Relaxed point defects in CaGeO3 (I41/a)

Each is one defect in a periodic cell, named by the atoms that it adds and removes. Nearby atoms may have rearranged, and its site needn't be the most stable one. Unless it was free, the lattice is the bulk crystal's, which may come from another functional.

One interstitial Ge atom (Ca16Ge17O48, charge +3, atomic moments summing to 0.9 μB), loosely relaxed in r2SCAN:
81
Lattice="6.2594 -6.2594 6.1809 6.2594 6.2594 6.1809 -6.2594 -6.2594 6.1809" pbc="T T T"
O -0.576 -0.889 1.918
Ca 1.574 -0.022 3.064
O 1.339 -2.603 3.531
O 3.561 0.952 3.808
Ge -0.034 -3.101 4.591
O -3.645 -3.702 4.815
O 3.726 -2.6 4.833
O 1.733 -0.353 5.46
O 0.471 -4.396 5.719
O -0.535 -1.822 5.723
O 5.375 2.221 5.887
Ca -5.932 -5.976 6.14
Ge -2.825 -4.706 6.073
Ge 2.944 -1.554 6.094
Ca 3.072 1.537 6.144
Ge 0.015 -0.041 6.16
Ca 6.216 -0.03 6.19
Ge -0.057 -6.146 6.268
Ca 3.181 -4.656 6.261
O 5.387 -4.159 6.577
Ge 4.824 4.373 6.682
O 4.092 -0.469 6.842
O -3.903 -5.815 6.881
O 1.628 -6.436 7.022
O -2.211 -3.466 7.121
O 2.287 -2.763 7.166
Ca 0.023 -3.078 7.745
Ge 6.256 -3.104 7.72
Ca 6.728 2.812 7.775
O -0.67 -5.63 7.923
O 0.538 -0.581 7.893
O 6.665 0.677 8.391
O 2.805 1.401 8.543
O -2.781 -7.683 8.57
O 3.585 -5.233 8.637
O 7.292 -4.076 8.774
O 1.262 -8.895 8.914
O 5.259 -2.245 8.91
Ge -1.621 -6.442 9.222
Ca -3.109 -3.216 9.192
Ca 4.636 -0.045 9.162
Ge 1.586 0.19 9.16
Ge -3.043 -9.397 9.305
Ca 3.14 -3.09 9.259
Ge 4.604 -6.422 9.367
Ca 1.548 -6.215 9.372
Ge 7.989 0.124 9.363
O 4.98 2.694 9.534
O 1.072 -3.981 9.706
O -1.047 -2.257 9.728
O 3.431 -7.656 9.967
O 2.626 -0.97 9.951
O 9.147 1.374 9.991
O -0.381 -7.069 10.271
O 5.781 -5.773 10.552
Ca 6.209 -3.321 10.734
Ca -0.052 -9.329 10.832
Ge 0.047 -3.105 10.808
O 7.236 -0.615 10.859
O 8.46 -2.912 11.241
O 3.984 -3.53 11.352
O 4.604 0.309 11.554
O 2.094 -5.762 11.764
O 10.191 -0.638 11.814
O 0.827 -2.006 12.016
Ge 8.535 -1.413 12.088
Ca 3.213 -1.588 12.328
Ca 3.077 -7.839 12.389
Ge 3.348 -4.747 12.42
O 5.86 -1.833 12.749
O 0.847 -8.326 12.751
O 6.78 -4.466 12.787
O 4.543 -5.969 13.004
O 9.546 -2.477 13.62
O 2.674 -3.7 13.743
Ge 6.281 -3.153 13.909
O 2.765 -7.298 14.79
O 4.983 -3.67 15.02
Ca 4.774 -6.283 15.38
Ge 9.338 -3.139 15.458
O 6.633 -5.377 16.395

O in place of one Ca atom (Ca15Ge16O49, charge +2, atomic moments summing to 1.7 μB), loosely relaxed in r2SCAN:
80
Lattice="6.2594 -6.2594 6.1809 6.2594 6.2594 6.1809 -6.2594 -6.2594 6.1809" pbc="T T T"
O -0.328 -0.877 2.171
Ge 3.113 -3.137 3.104
Ca 1.515 -0.029 3.171
Ca 3.177 3.142 3.167
O 1.307 -2.603 3.558
O 3.632 0.988 3.798
Ge -0.02 -3.126 4.639
O 3.741 -2.647 4.843
O 1.725 -0.356 5.51
O 0.457 -4.457 5.741
O -0.563 -1.835 5.767
O 5.45 2.156 5.756
Ge -2.961 -4.613 5.966
Ge 2.952 -1.571 6.105
Ca 3.195 -4.781 6.208
Ca 6.258 0.02 6.182
Ca 3.117 1.56 6.176
O 5.943 -4.534 6.571
O -4.427 -5.604 6.756
O 4.111 -0.479 6.839
O 1.724 -6.597 6.865
O -2.391 -3.53 7.177
O 2.308 -2.809 7.155
O 3.701 3.634 7.53
Ca 0.009 -3.158 7.694
Ca 6.183 3.224 7.746
Ge 6.489 -3.12 7.809
O -0.558 -5.698 7.891
O 0.522 -0.578 7.908
O 6.586 0.869 8.29
O -2.841 -7.612 8.586
O 3.656 -5.262 8.557
O 2.817 1.371 8.582
O 1.295 -8.857 8.8
O 5.221 -2.397 8.764
O 7.416 -4.022 8.957
Ge 1.579 0.173 9.15
Ge -1.579 -6.434 9.197
Ca 4.681 -0.068 9.218
Ge 4.69 -6.445 9.335
Ca 1.579 -6.247 9.266
Ca 3.124 -3.17 9.271
Ge 7.793 0.193 9.366
O 1.05 -4.03 9.6
O -1.018 -2.265 9.587
O 4.911 2.593 9.741
O 3.438 -7.635 9.956
O 2.574 -1.012 9.981
O 9.028 1.387 9.975
O -0.354 -7.09 10.254
O 6.674 -0.557 10.621
O 5.697 -5.687 10.666
Ge 0.002 -3.148 10.69
Ca 0.01 -9.336 10.761
Ca 6.244 -3.162 10.825
O 2.479 -9.87 10.945
O 3.957 -3.492 11.387
O 8.51 -2.775 11.404
O 2.134 -5.77 11.72
O 10.368 -0.49 11.676
O 4.372 0.299 11.715
O 0.919 -2.163 11.88
O 0.501 -11.903 12.425
Ca 3.116 -7.772 12.405
Ge 6.226 -6.262 12.377
Ca 3.131 -1.614 12.381
Ge 9.229 -1.547 12.427
Ge 6.247 -0.019 12.374
Ge 3.302 -4.708 12.468
O 0.838 -8.371 12.713
O 6.778 -4.447 12.8
O 5.69 -1.826 12.783
O 4.503 -5.921 13.111
O 2.547 -3.617 13.727
Ge 6.242 -3.132 13.887
O 2.573 -7.276 14.827
O 4.94 -3.63 15.019
Ge 9.376 -3.101 15.409
Ca 4.657 -6.315 15.609
O 6.619 -5.325 16.354

O in place of one Ca atom (Ca15Ge16O49, charge -2), loosely relaxed in r2SCAN:
80
Lattice="6.2594 -6.2594 6.1809 6.2594 6.2594 6.1809 -6.2594 -6.2594 6.1809" pbc="T T T"
Ca 1.504 0.074 2.848
O -0.345 -1.445 2.957
O 1.469 -2.761 3.526
O 3.586 0.974 3.691
Ge -0.072 -2.897 4.416
O 3.801 -2.696 4.857
O 1.728 -0.366 5.378
O 0.435 -4.322 5.629
O -0.565 -1.77 5.739
O 5.37 2.055 5.719
Ge 2.941 -1.575 6.03
Ge -0.001 -6.145 6.097
Ge -2.92 -4.676 6.07
Ca 3.136 1.557 6.102
Ca 3.182 -4.753 6.199
O 1.716 -6.543 6.836
O 4.089 -0.481 6.777
O -4.011 -5.727 6.887
O 5.468 -4.526 6.973
O -2.273 -3.434 7.13
O 2.322 -2.785 7.132
O 3.707 3.707 7.508
Ca 6.316 3.116 7.621
O 5.794 -5.799 7.693
Ca 0.02 -3.114 7.652
O -0.555 -5.665 7.849
Ge 6.329 -3.142 7.838
O 0.571 -0.558 7.823
O 6.655 0.82 8.214
O 2.812 1.421 8.505
O -2.787 -7.682 8.562
O 3.475 -5.263 8.68
O 1.308 -8.855 8.813
O 5.198 -2.271 8.864
O 7.403 -3.887 8.983
Ge -1.595 -6.44 9.128
Ge 1.593 0.206 9.127
Ge 3.162 -9.349 9.236
Ca 4.704 0.019 9.216
Ge 4.718 -6.382 9.262
Ca 1.535 -6.25 9.265
Ca -3.052 -3.118 9.275
Ca 3.09 -3.122 9.271
Ge 7.879 0.193 9.305
O 1.021 -4.017 9.606
O -1.002 -2.287 9.619
O 4.898 2.488 9.669
O 2.677 -0.964 9.845
O 3.39 -7.611 9.934
O 9.154 1.324 9.935
O -0.39 -7.126 10.205
O 5.672 -5.55 10.63
O 6.802 -0.527 10.584
Ca 0.093 -9.514 10.79
Ge 0.02 -3.142 10.785
Ca 6.238 -3.101 10.828
O 2.571 -9.884 10.974
O 3.941 -3.445 11.371
O 8.528 -2.768 11.366
O 10.319 -0.474 11.622
O 4.515 0.333 11.596
O 2.117 -5.773 11.726
O 0.928 -2.202 11.938
Ca 3.118 -7.8 12.342
Ca -0.034 -6.289 12.304
Ge 6.239 -6.23 12.296
Ca 2.994 -1.488 12.289
Ge 3.313 -4.694 12.422
Ge 9.202 -1.525 12.401
O 0.738 -8.45 12.708
O 6.8 -4.416 12.77
O 5.759 -1.793 12.764
O 4.52 -5.903 13.056
O 2.602 -3.683 13.73
Ge 6.271 -3.098 13.87
O 2.638 -7.279 14.74
O 5.002 -3.647 15.007
Ge 3.206 -3.176 15.441
Ca 4.764 -6.345 15.599
O 6.662 -5.375 16.355

O in place of one Ca atom (Ca15Ge16O49, charge -4), loosely relaxed in r2SCAN:
80
Lattice="6.2594 -6.2594 6.1809 6.2594 6.2594 6.1809 -6.2594 -6.2594 6.1809" pbc="T T T"
Ca 0.053 0.025 0.272
O -0.002 -0.937 2.424
O 1.389 -2.773 3.568
O 3.796 1.087 3.868
Ge 0.071 -3.135 4.66
O 3.773 -2.573 4.809
O 1.783 -0.333 5.567
O 0.567 -4.436 5.803
O -0.471 -1.859 5.799
O 5.501 2.096 5.848
Ge -2.872 -4.674 6.088
Ge 2.988 -1.558 6.09
Ge 0.034 -0.008 6.132
Ca 3.181 1.539 6.147
Ge 0.059 -6.275 6.214
Ca 3.248 -4.813 6.25
O 5.429 -4.111 6.603
O -4.066 -5.738 6.702
O 4.184 -0.506 6.835
O 1.72 -6.599 6.954
O -2.253 -3.464 7.193
O 2.345 -2.792 7.159
O 4.233 -6.676 7.287
O 3.737 3.391 7.529
Ge 6.303 -3.047 7.73
Ca 0.034 -3.166 7.772
Ca 6.347 3.171 7.776
O -0.535 -5.684 7.922
O 0.541 -0.561 7.951
O 6.734 0.819 8.328
O -2.677 -7.664 8.55
O 2.811 1.337 8.641
O 1.347 -8.886 8.858
O 7.354 -3.855 8.854
O 5.239 -2.196 8.874
O 3.666 -5.075 9.014
Ge 4.776 -6.456 9.168
Ge -1.582 -6.411 9.238
Ge -3.073 -9.35 9.259
Ca 1.672 -6.189 9.333
Ca 3.162 -3.033 9.298
Ca 4.775 0.01 9.281
Ge 1.577 0.171 9.26
Ge 3.196 3.123 9.256
Ca 9.386 -3.121 9.369
Ge 7.977 0.152 9.411
O 1.098 -3.955 9.707
O -0.994 -2.302 9.663
O 5.019 2.554 9.759
O 3.524 -7.665 9.903
O 9.188 1.429 9.892
O 2.689 -0.96 9.993
O -0.298 -7.082 10.258
O 6.831 -0.534 10.644
O 5.586 -5.671 10.741
Ca 0.02 -9.389 10.833
Ca 6.299 -3.266 10.78
Ge 0.03 -3.116 10.849
O 2.639 -9.866 10.998
O 9.914 -0.532 11.119
O 3.999 -3.4 11.413
O 8.547 -2.784 11.529
O 2.19 -5.761 11.734
O 4.592 0.342 11.669
O 0.844 -2.017 11.976
Ca 3.149 -7.801 12.367
Ca 0.054 -6.229 12.381
Ge 3.394 -4.691 12.42
Ca 3.097 -1.516 12.408
Ge 9.363 -1.493 12.514
O 0.881 -8.309 12.697
O 6.812 -4.45 12.824
O 5.773 -1.837 12.77
O 4.548 -5.918 13.111
O 2.631 -3.613 13.694
Ge 6.321 -3.11 13.896
O 2.671 -7.269 14.687
O 5.033 -3.649 15.018
Ca 4.747 -6.307 15.443
O 6.627 -5.451 16.54

O in place of one Ca atom (Ca15Ge16O49, charge +1, atomic moments summing to 0.9 μB), loosely relaxed in r2SCAN:
80
Lattice="6.2594 -6.2594 6.1809 6.2594 6.2594 6.1809 -6.2594 -6.2594 6.1809" pbc="T T T"
O -0.341 -0.885 2.177
Ca 1.514 -0.036 3.16
Ca 3.202 3.123 3.186
O 1.31 -2.605 3.552
O 3.583 0.954 3.753
Ge -0.02 -3.129 4.629
O 3.733 -2.656 4.844
O 1.722 -0.361 5.501
O 0.455 -4.451 5.749
O 5.372 2.105 5.744
O -0.564 -1.843 5.765
Ge -2.957 -4.614 5.971
Ge 2.946 -1.575 6.102
Ca 3.157 1.558 6.148
Ca 3.156 -4.771 6.199
O 5.904 -4.494 6.582
O -4.411 -5.593 6.782
O 4.114 -0.496 6.828
O 1.711 -6.59 6.875
O -2.385 -3.53 7.182
O 2.297 -2.811 7.154
O 3.705 3.666 7.529
Ca 6.23 3.22 7.643
Ca 0.005 -3.152 7.746
Ge 6.489 -3.102 7.815
O -0.56 -5.699 7.895
O 0.532 -0.587 7.899
O 6.615 0.852 8.271
O -2.845 -7.635 8.568
O 3.648 -5.255 8.557
O 2.827 1.398 8.553
O 1.298 -8.852 8.804
O 5.226 -2.38 8.776
O 7.412 -4.014 8.963
Ge 1.611 0.168 9.135
Ge -1.596 -6.448 9.186
Ca 4.697 -0.045 9.196
Ge 4.676 -6.44 9.336
Ca 1.561 -6.217 9.283
Ca 3.109 -3.153 9.279
Ge 9.38 3.114 9.277
Ge 7.807 0.183 9.361
O 1.04 -4.013 9.649
O -1.01 -2.283 9.635
O 4.916 2.586 9.731
O 2.671 -0.989 9.889
O 3.432 -7.632 9.957
O 9.035 1.38 9.979
O -0.368 -7.107 10.241
O 6.683 -0.547 10.624
O 5.7 -5.695 10.663
Ca 0.021 -9.351 10.769
Ca 6.236 -3.16 10.828
Ge 0.028 -3.111 10.81
O 2.499 -9.862 10.946
O 3.96 -3.499 11.384
O 8.496 -2.774 11.41
O 2.145 -5.784 11.725
O 10.327 -0.469 11.668
O 4.375 0.297 11.723
O 0.923 -2.123 11.938
Ca -0.014 -6.212 12.335
Ca 3.02 -1.608 12.323
Ca 3.118 -7.776 12.411
Ge 6.228 -6.27 12.38
Ge 9.21 -1.543 12.43
Ge 6.233 -0.019 12.375
O 0.478 -11.913 12.466
Ge 3.307 -4.71 12.468
O 0.838 -8.358 12.715
O 6.766 -4.449 12.8
O 5.699 -1.831 12.78
O 4.506 -5.932 13.112
O 2.571 -3.651 13.742
Ge 6.243 -3.131 13.891
O 2.583 -7.298 14.835
O 4.954 -3.629 15.035
Ge 9.386 -3.098 15.398
Ca 4.69 -6.347 15.63
O 6.652 -5.321 16.323

O in place of one Ca atom (Ca15Ge16O49, charge -1, atomic moments summing to 0.9 μB), loosely relaxed in r2SCAN:
80
Lattice="6.2594 -6.2594 6.1809 6.2594 6.2594 6.1809 -6.2594 -6.2594 6.1809" pbc="T T T"
O -0.4 -1.086 2.363
Ca 1.492 0.084 2.845
O 1.345 -2.67 3.513
O 3.571 0.966 3.709
Ge 0.003 -3.124 4.586
O 3.73 -2.668 4.838
O 1.732 -0.357 5.425
O 0.521 -4.426 5.731
O -0.536 -1.824 5.702
O 5.349 2.081 5.721
Ge -2.912 -4.692 6.09
Ge 2.94 -1.568 6.064
Ca 3.137 1.544 6.13
Ca 3.129 -4.769 6.177
Ge 0.003 -0.008 6.165
O 5.495 -4.236 6.674
O 4.117 -0.497 6.793
O 1.712 -6.599 6.89
O -4.019 -5.753 6.88
O 6.066 -5.493 6.979
O -2.26 -3.459 7.155
O 2.326 -2.797 7.151
O 3.669 3.646 7.535
Ca 6.257 3.163 7.635
Ca 0.02 -3.116 7.714
Ge 6.36 -2.998 7.816
O -0.562 -5.708 7.877
O 0.576 -0.605 7.856
O 6.636 0.816 8.25
O 2.829 1.386 8.55
O -2.825 -7.675 8.568
O 3.63 -5.289 8.606
O 1.304 -8.87 8.834
O 7.36 -3.888 8.92
O 5.188 -2.253 8.873
Ge -1.614 -6.457 9.159
Ca 4.695 0.006 9.23
Ge 1.586 0.18 9.165
Ca 1.545 -6.245 9.27
Ca 3.103 -3.151 9.286
Ca -3.059 -3.13 9.305
Ge 7.856 0.176 9.333
Ge 3.138 3.125 9.26
Ge 4.654 -6.472 9.401
O 1.03 -4.033 9.619
O -1.003 -2.285 9.63
O 4.949 2.572 9.687
O 2.672 -0.995 9.871
O 3.388 -7.652 9.992
O 9.081 1.363 9.96
O -0.387 -7.12 10.223
O 6.794 -0.562 10.618
O 5.694 -5.637 10.656
Ca 0.068 -9.454 10.786
Ge 0.024 -3.139 10.793
Ca 6.241 -3.141 10.834
O 2.583 -9.903 10.996
O 3.966 -3.483 11.382
O 8.513 -2.796 11.381
O 10.276 -0.488 11.635
O 4.536 0.339 11.614
O 2.151 -5.777 11.713
O 0.941 -2.208 11.937
Ca -0.018 -6.221 12.303
Ca 2.998 -1.518 12.293
Ge 6.25 -0.002 12.342
Ca 3.117 -7.809 12.395
Ge 9.193 -1.566 12.43
Ge 3.324 -4.708 12.455
O 0.812 -8.337 12.701
O 6.792 -4.444 12.799
O 5.745 -1.838 12.78
O 4.53 -5.937 13.077
O 2.58 -3.688 13.74
Ge 6.259 -3.137 13.905
O 2.637 -7.282 14.781
O 4.961 -3.637 15.026
Ge 3.143 -3.151 15.447
Ca 4.743 -6.331 15.636
O 6.651 -5.338 16.337

O in place of one Ca atom (Ca15Ge16O49, charge -3, atomic moments summing to 0.9 μB), loosely relaxed in r2SCAN:
80
Lattice="6.2594 -6.2594 6.1809 6.2594 6.2594 6.1809 -6.2594 -6.2594 6.1809" pbc="T T T"
O -0.103 -0.976 2.411
Ca 3.126 3.082 3.13
O 1.355 -2.722 3.531
O 3.796 1.06 3.842
Ge 0.065 -3.139 4.658
O 3.736 -2.596 4.814
O 1.77 -0.327 5.546
O 0.588 -4.433 5.795
O -0.476 -1.849 5.78
O 5.472 2.091 5.827
Ge -2.877 -4.695 6.072
Ge 2.972 -1.547 6.089
Ca 3.168 1.55 6.117
Ge 0.096 -6.275 6.212
Ge 0.041 -0.005 6.153
Ca 6.281 -6.222 6.309
Ca 3.25 -4.75 6.253
O 5.419 -4.109 6.604
O -4.093 -5.741 6.683
O 4.168 -0.496 6.825
O 1.822 -6.581 6.924
O -2.24 -3.488 7.171
O 2.339 -2.773 7.174
O 4.403 -6.759 7.446
O 3.721 3.388 7.53
Ge 6.287 -3.054 7.742
Ca 6.326 3.105 7.742
Ca 0.037 -3.158 7.767
O -0.476 -5.711 7.925
O 0.539 -0.558 7.942
O 6.687 0.813 8.292
O -2.68 -7.681 8.535
O 2.817 1.342 8.626
O 1.345 -8.882 8.863
O 7.329 -3.875 8.867
O 5.226 -2.195 8.884
O 3.61 -5.066 8.989
Ge -1.577 -6.433 9.216
Ge 1.579 0.184 9.239
Ge -3.091 -9.361 9.262
Ge 4.714 -6.406 9.303
Ca 1.629 -6.188 9.33
Ca 3.142 -3.015 9.324
Ca 4.745 0.004 9.278
Ge 3.183 3.119 9.266
Ge 7.926 0.171 9.366
O -1.016 -2.305 9.641
O 1.082 -3.955 9.708
O 5.012 2.559 9.755
O 3.502 -7.661 9.947
O 9.132 1.41 9.931
O 2.672 -0.944 10.002
O -0.314 -7.113 10.251
O 6.851 -0.533 10.644
O 5.612 -5.657 10.735
Ca 0.021 -9.384 10.838
Ca 6.325 -3.194 10.788
Ge 0.004 -3.114 10.834
O 2.63 -9.874 10.996
O 10.255 -0.467 11.321
O 4.012 -3.404 11.432
O 8.637 -2.711 11.465
O 2.186 -5.766 11.739
O 4.607 0.329 11.681
O 0.83 -2.038 11.98
Ca 0.028 -6.241 12.348
Ca 3.133 -7.815 12.387
Ge 3.384 -4.691 12.43
Ca 3.077 -1.519 12.406
Ge 9.443 -1.499 12.526
O 0.876 -8.308 12.722
O 6.827 -4.436 12.806
O 5.828 -1.829 12.775
O 4.551 -5.922 13.098
O 2.606 -3.645 13.714
Ge 6.319 -3.12 13.906
O 2.68 -7.268 14.751
O 5.015 -3.662 15.013
Ca 4.738 -6.305 15.45
O 6.631 -5.414 16.496

O in place of one Ge atom (Ca16Ge15O49, charge +2), loosely relaxed in r2SCAN:
80
Lattice="6.2594 -6.2594 6.1809 6.2594 6.2594 6.1809 -6.2594 -6.2594 6.1809" pbc="T T T"
O -0.381 -0.828 2.082
Ca 1.554 -0.127 3.118
O 1.294 -2.611 3.539
O 3.534 0.989 3.725
Ge -0.036 -3.126 4.632
O 3.706 -2.704 4.875
O 1.737 -0.351 5.497
O 0.481 -4.448 5.734
O -0.555 -1.83 5.754
O 5.385 2.08 5.769
Ge -3.013 -4.702 6.119
Ca 2.875 -4.72 6.142
Ge 2.943 -1.567 6.12
Ca 3.137 1.576 6.138
Ca 6.206 0.02 6.178
O 1.664 -6.608 6.853
O -4.129 -5.814 6.882
O 4.102 -0.516 6.904
O -2.329 -3.49 7.173
O 2.249 -2.778 7.169
Ca 6.242 3.138 7.685
Ca -0.044 -3.122 7.759
O -0.569 -5.692 7.903
O 0.492 -0.539 7.91
O 6.086 -3.875 8.292
O 6.582 0.839 8.266
O 3.622 -5.256 8.509
O -2.812 -7.687 8.612
O 5.505 -2.678 8.557
O 2.747 1.425 8.565
O 1.253 -8.84 8.829
O 7.224 -4.057 9.061
Ge -1.625 -6.421 9.183
Ca 3.102 -3.139 9.242
Ge 1.556 0.186 9.187
Ge 3.087 -9.357 9.257
Ge 4.653 -6.427 9.322
Ca 1.527 -6.202 9.287
Ca 9.377 -3.115 9.263
Ge 7.783 0.14 9.321
Ca 4.64 0.168 9.277
Ge 9.365 3.09 9.264
O 1.044 -3.962 9.669
O -1.087 -2.266 9.683
O 4.929 2.62 9.683
O 3.421 -7.617 9.945
O 2.682 -0.978 9.869
O 9.001 1.354 9.947
O -0.412 -7.074 10.264
O 5.707 -5.719 10.624
O 6.668 -0.588 10.591
Ca -0.087 -9.333 10.701
Ge -0.021 -3.12 10.812
Ca 6.241 -3.058 10.892
O 2.558 -9.876 10.997
O 3.946 -3.509 11.333
O 8.539 -2.718 11.358
O 2.108 -5.815 11.725
O 4.46 0.344 11.662
O 10.357 -0.378 11.767
O 0.822 -2.05 11.948
Ca 3.069 -1.581 12.343
Ca 3.18 -7.811 12.357
Ge 6.24 -6.256 12.356
Ge 3.28 -4.716 12.425
Ge 9.202 -1.518 12.446
Ca 0.017 -0.004 12.363
Ge 6.181 -0.008 12.359
O 0.723 -8.429 12.746
O 0.767 -9.756 12.818
O 6.769 -4.419 12.763
O 5.656 -1.828 12.805
O 4.503 -5.917 13.05
O 2.547 -3.655 13.709
O 9.92 -2.586 13.719
Ge 6.225 -3.139 13.893
O 2.598 -7.27 14.751
O 4.926 -3.697 15.003
Ca 4.666 -6.297 15.469
O 6.61 -5.402 16.462

O in place of one Ge atom (Ca16Ge15O49, charge -2), loosely relaxed in r2SCAN:
80
Lattice="6.2594 -6.2594 6.1809 6.2594 6.2594 6.1809 -6.2594 -6.2594 6.1809" pbc="T T T"
O -0.329 -0.81 2.047
Ge 3.021 -3.129 3.1
Ca 1.561 0.066 3.051
O 1.25 -2.634 3.497
O 3.589 0.99 3.709
Ge -0.038 -3.148 4.648
O 3.691 -2.669 4.795
O 1.779 -0.453 5.405
O 0.538 -4.428 5.755
O -0.5 -1.853 5.788
O 5.358 2.082 5.784
Ge 2.981 -1.599 6.083
Ge -2.947 -4.686 6.155
Ca 3.185 -4.727 6.205
Ge 0.04 -0.029 6.161
Ca 6.234 0.011 6.171
Ca 3.067 1.563 6.213
O 5.434 -4.171 6.564
O 4.105 -0.495 6.844
O 1.714 -6.575 6.858
O -4.094 -5.805 6.864
O -2.283 -3.479 7.24
O 2.317 -2.809 7.159
O 3.739 3.69 7.566
Ge 6.246 -3.12 7.744
Ca 6.183 3.155 7.69
Ca 0.014 -3.164 7.764
O -0.552 -5.681 7.899
O 0.549 -0.641 7.909
O 6.627 0.87 8.255
O -2.834 -7.672 8.59
O 3.605 -5.298 8.581
O 2.82 1.409 8.608
O 7.301 -3.963 8.89
O 5.194 -2.288 8.902
O 1.501 -8.632 9.106
Ge 1.579 0.206 9.146
Ge -1.594 -6.447 9.164
Ge 3.103 -9.308 9.329
Ge 4.729 -6.417 9.329
Ca 1.575 -6.347 9.298
Ca 3.117 -3.15 9.264
Ca 9.371 -3.125 9.317
Ca 4.689 -0.031 9.252
Ge 7.838 0.185 9.318
O 1.041 -4.03 9.687
O -1.042 -2.3 9.68
O 4.947 2.606 9.693
O 2.629 -0.984 9.905
O 9.076 1.372 9.948
O 3.661 -7.612 10.095
O -0.427 -7.074 10.288
O 5.785 -5.718 10.597
O 6.793 -0.515 10.586
Ca 0.143 -9.346 10.749
Ge 0.001 -3.161 10.826
Ca 6.242 -3.17 10.966
O 2.59 -9.895 11.09
O 3.912 -3.564 11.317
O 8.552 -2.756 11.394
O 4.508 0.473 11.585
O 10.372 -0.499 11.722
O 2.124 -5.803 11.765
O 0.857 -2.103 11.962
Ca 3.155 -1.577 12.305
Ca 0.025 0.008 12.322
Ge 6.215 -0.012 12.335
Ca 3.089 -7.834 12.408
Ge 3.334 -4.741 12.454
O 5.486 -1.654 12.531
Ge 9.184 -1.555 12.491
O 6.909 -4.626 12.671
O 0.836 -8.311 12.792
O 4.528 -5.969 13.069
O 2.591 -3.67 13.728
O 5.514 -3.371 13.855
O 2.662 -7.25 14.791
O 4.985 -3.567 15.067
Ca 4.712 -6.368 15.47
O 6.599 -5.411 16.395

O in place of one Ge atom (Ca16Ge15O49, charge -4), loosely relaxed in r2SCAN:
80
Lattice="6.2594 -6.2594 6.1809 6.2594 6.2594 6.1809 -6.2594 -6.2594 6.1809" pbc="T T T"
O -0.333 -0.816 2.004
Ca 1.562 0.097 3.061
Ge 2.985 -3.122 3.172
O 1.221 -2.588 3.527
O 3.609 1.052 3.694
Ge -0.046 -3.164 4.644
O 3.682 -2.69 4.882
O 1.826 -0.565 5.353
O 0.514 -4.441 5.765
O -0.452 -1.888 5.786
O 5.365 2.126 5.769
Ge -2.96 -4.652 6.133
Ge 0.106 -0.025 6.11
Ca 3.211 -4.718 6.219
Ge 2.997 -1.62 6.157
Ca 3.064 1.554 6.158
O 5.463 -4.194 6.562
O 1.741 -6.543 6.82
O -4.067 -5.797 6.867
O 4.13 -0.481 6.857
O -2.294 -3.445 7.218
O 2.343 -2.831 7.246
O 3.731 3.713 7.562
Ge 6.251 -3.114 7.731
Ca 6.248 3.154 7.683
Ca 0.021 -3.141 7.751
O -0.553 -5.643 7.894
O 0.628 -0.626 7.882
O 6.563 0.861 8.255
O 3.593 -5.316 8.569
O 2.857 1.41 8.604
O -2.845 -7.632 8.655
O 7.347 -3.924 8.858
O 5.166 -2.329 8.884
O 1.464 -8.663 9.057
Ge 1.625 0.194 9.133
Ge -1.594 -6.414 9.156
Ca 1.546 -6.372 9.197
Ca 4.691 -0.079 9.241
Ge 3.085 -9.316 9.302
Ge 4.723 -6.442 9.301
Ca 9.392 -3.057 9.293
Ge 7.799 0.198 9.308
Ca 3.125 -3.208 9.37
O 1.017 -4.055 9.685
O -1.008 -2.235 9.657
O 4.939 2.646 9.668
O 2.66 -1.009 9.892
O 3.602 -7.6 10.062
O 8.892 1.386 10.07
O -0.415 -7.037 10.281
O 5.815 -5.76 10.521
O 6.754 -0.538 10.542
Ca 0.057 -9.347 10.664
Ge 0.011 -3.126 10.81
O 2.559 -9.863 11.073
Ca 6.262 -3.136 11.074
O 3.95 -3.572 11.398
O 8.606 -2.702 11.356
O 4.487 0.537 11.539
O 10.424 -0.473 11.73
O 0.892 -2.083 11.932
O 2.203 -5.679 11.995
Ca 0.032 -6.191 12.331
Ca 0.07 0.009 12.296
Ge 6.197 -0.005 12.295
Ca 3.062 -7.784 12.372
Ca 3.255 -1.599 12.406
O 7.086 -4.686 12.465
Ge 9.218 -1.523 12.473
O 5.532 -1.598 12.556
Ge 3.512 -4.663 12.71
O 0.801 -8.287 12.764
O 4.597 -6.186 12.934
O 2.424 -3.604 13.82
O 4.968 -3.926 13.855
O 2.687 -7.176 14.775
O 4.699 -3.787 15.279
Ca 4.759 -6.23 15.371
O 6.667 -5.421 16.395
